Relaxed structures: MgTe/InAs0.3125Sb0.6875 on CdS0.1875Te0.8125(110)

Each layer is strained to the substrate's lattice, and an alloy is one quasirandom cell.

Bulk MgTe, strained in its (110) plane (MgTe), relaxed in r2SCAN+rVV10:
{"group": "Imm2", "cell": {"a": 4.528, "b": 4.588, "c": 6.403}, "sites": [["Mg", "2a", 0, 0, 0.0008], ["Te", "2b", 0, 0.5, 0.2492]]}

Bulk InAs0.3125Sb0.6875, strained in its (110) plane (5 As, 16 In and 11 Sb atoms), relaxed in r2SCAN+rVV10:
32
Lattice="9.0552 0 0 0 12.806 0 0 0 9.0238" pbc="T T T"
In 4.539 0.021 1.13
In 9.052 6.239 1.138
In 9.042 0.09 1.238
As 2.267 4.812 1.171
As 6.792 4.803 1.159
In 4.537 6.298 1.224
Sb 2.257 11.202 1.165
Sb 6.799 11.206 1.166
In 2.169 3.206 3.295
Sb 4.539 1.688 3.367
As 9.034 1.692 3.366
In 6.875 3.282 3.375
As 4.547 7.909 3.364
Sb 9.043 7.933 3.368
In 2.368 9.462 3.384
In 6.693 9.486 3.37
In 0.001 0.114 5.526
In 4.622 6.37 5.536
In 4.525 0.049 5.637
Sb 2.265 4.804 5.614
As 6.785 4.794 5.605
In 8.955 6.314 5.637
Sb 2.258 11.206 5.6
Sb 6.797 11.211 5.599
Sb 4.546 1.687 7.912
Sb 9.039 1.679 7.91
In 6.785 3.384 7.9
Sb 4.546 7.924 7.908
Sb 9.04 7.925 7.917
In 2.255 9.576 7.892
In 6.804 9.604 7.906
In 2.272 3.311 8.001

A superlattice of the two layers (10 As, 32 In, 32 Mg, 22 Sb and 32 Te atoms), relaxed in r2SCAN:
128
Lattice="9.0552 0 0 0 12.806 0 0 0 36.3979" pbc="T T T"
Te 2.267 4.748 1.213
Te 6.788 4.743 1.15
Mg 4.531 6.376 1.18
Te 2.26 11.161 1.188
Te 6.795 11.165 1.245
Mg 4.533 12.781 1.231
Mg 9.048 12.799 1.152
Mg 9.051 6.355 1.262
Mg 6.791 3.136 3.449
Te 0 1.529 3.483
Te 4.526 1.535 3.529
Mg 2.263 3.135 3.492
Te 0.004 7.941 3.542
Te 4.523 7.933 3.495
Mg 6.79 9.532 3.509
Mg 2.264 9.551 3.48
Te 6.79 4.728 5.747
Te 2.264 4.733 5.775
Mg 4.528 6.346 5.783
Mg 9.054 6.339 5.806
Te 2.262 11.144 5.766
Te 6.792 11.144 5.778
Mg 4.528 12.753 5.805
Mg 9.054 12.76 5.782
Te 4.528 1.549 8.074
Te 9.054 1.543 8.071
Mg 2.263 3.156 8.069
Mg 6.792 3.162 8.056
Te -0.001 7.94 8.075
Te 4.527 7.935 8.07
Mg 2.264 9.553 8.053
Mg 6.791 9.551 8.059
Te 2.262 11.149 10.333
Te 6.792 11.15 10.333
Mg 4.528 12.758 10.349
Te 2.264 4.739 10.358
Te 6.79 4.736 10.358
Mg 9.054 6.349 10.353
Mg 4.528 6.356 10.367
Mg -0.001 12.765 10.364
Te 4.529 1.535 12.632
Mg 2.264 3.14 12.639
Te -0.001 7.952 12.623
Mg 2.264 9.566 12.619
Mg 6.791 9.565 12.613
Te 9.054 1.531 12.667
Mg 6.791 3.146 12.652
Te 4.528 7.948 12.656
Te 2.267 4.724 14.919
Te 6.788 4.718 14.948
Mg 4.528 6.328 14.927
Mg 9.054 6.308 14.863
Te 2.26 11.155 14.903
Te 6.795 11.156 14.891
Mg 4.528 12.768 14.925
Mg 0 12.785 14.989
Mg 6.801 9.508 17.131
Te 4.527 1.645 17.157
Te 0.004 7.876 17.154
Te 4.523 7.887 17.249
Mg 2.253 9.529 17.161
Te 0.002 1.639 17.267
Mg 2.269 3.288 17.322
Mg 6.787 3.284 17.365
Sb 6.807 11.203 19.329
As 2.271 4.813 19.429
Sb 2.249 11.206 19.382
As 6.788 4.805 19.487
In 0 6.215 19.533
In 4.537 12.794 19.507
In 9.044 0.044 19.69
In 4.531 6.257 19.668
In 2.173 3.286 21.596
In 6.69 9.597 21.616
Sb 4.541 1.755 21.667
As 9.034 1.765 21.703
In 6.873 3.362 21.722
As 4.551 7.994 21.686
Sb 9.041 8.027 21.662
In 2.374 9.559 21.657
In 0.004 0.17 23.847
In 4.525 0.11 23.942
Sb 2.264 4.871 23.924
As 6.787 4.868 23.942
In 4.621 6.444 23.857
In 8.956 6.395 23.934
Sb 2.26 11.262 23.909
Sb 6.797 11.268 23.895
Sb 4.545 1.745 26.227
Sb 9.042 1.738 26.223
In 6.787 3.442 26.22
Sb 4.546 8.003 26.222
Sb 9.04 7.993 26.231
In 2.252 9.649 26.213
In 6.807 9.68 26.219
In 2.272 3.375 26.312
In 4.538 0.092 28.488
As 2.267 4.886 28.498
As 6.793 4.879 28.485
In 9.052 6.318 28.492
Sb 2.258 11.265 28.518
Sb 6.798 11.269 28.52
In 9.044 0.154 28.574
In 4.537 6.369 28.553
In 2.172 3.297 30.631
Sb 4.536 1.761 30.733
As 9.037 1.775 30.683
In 6.872 3.36 30.69
As 4.547 7.968 30.702
Sb 9.046 7.988 30.749
In 2.372 9.524 30.741
In 6.694 9.544 30.731
In 0.002 0.196 32.833
As 6.79 4.894 32.905
In 4.621 6.476 32.906
Sb 2.257 11.293 32.939
Sb 6.797 11.3 32.942
In 4.524 0.136 33.023
Sb 2.262 4.901 32.951
In 8.956 6.431 33.076
In 6.782 3.284 35.017
In 2.272 3.186 35.161
In 2.252 9.575 35.154
In 6.803 9.634 35.197
Sb 9.022 1.618 35.265
Sb 4.552 7.981 35.292
Sb 4.563 1.625 35.387
Sb 9.031 7.977 35.411
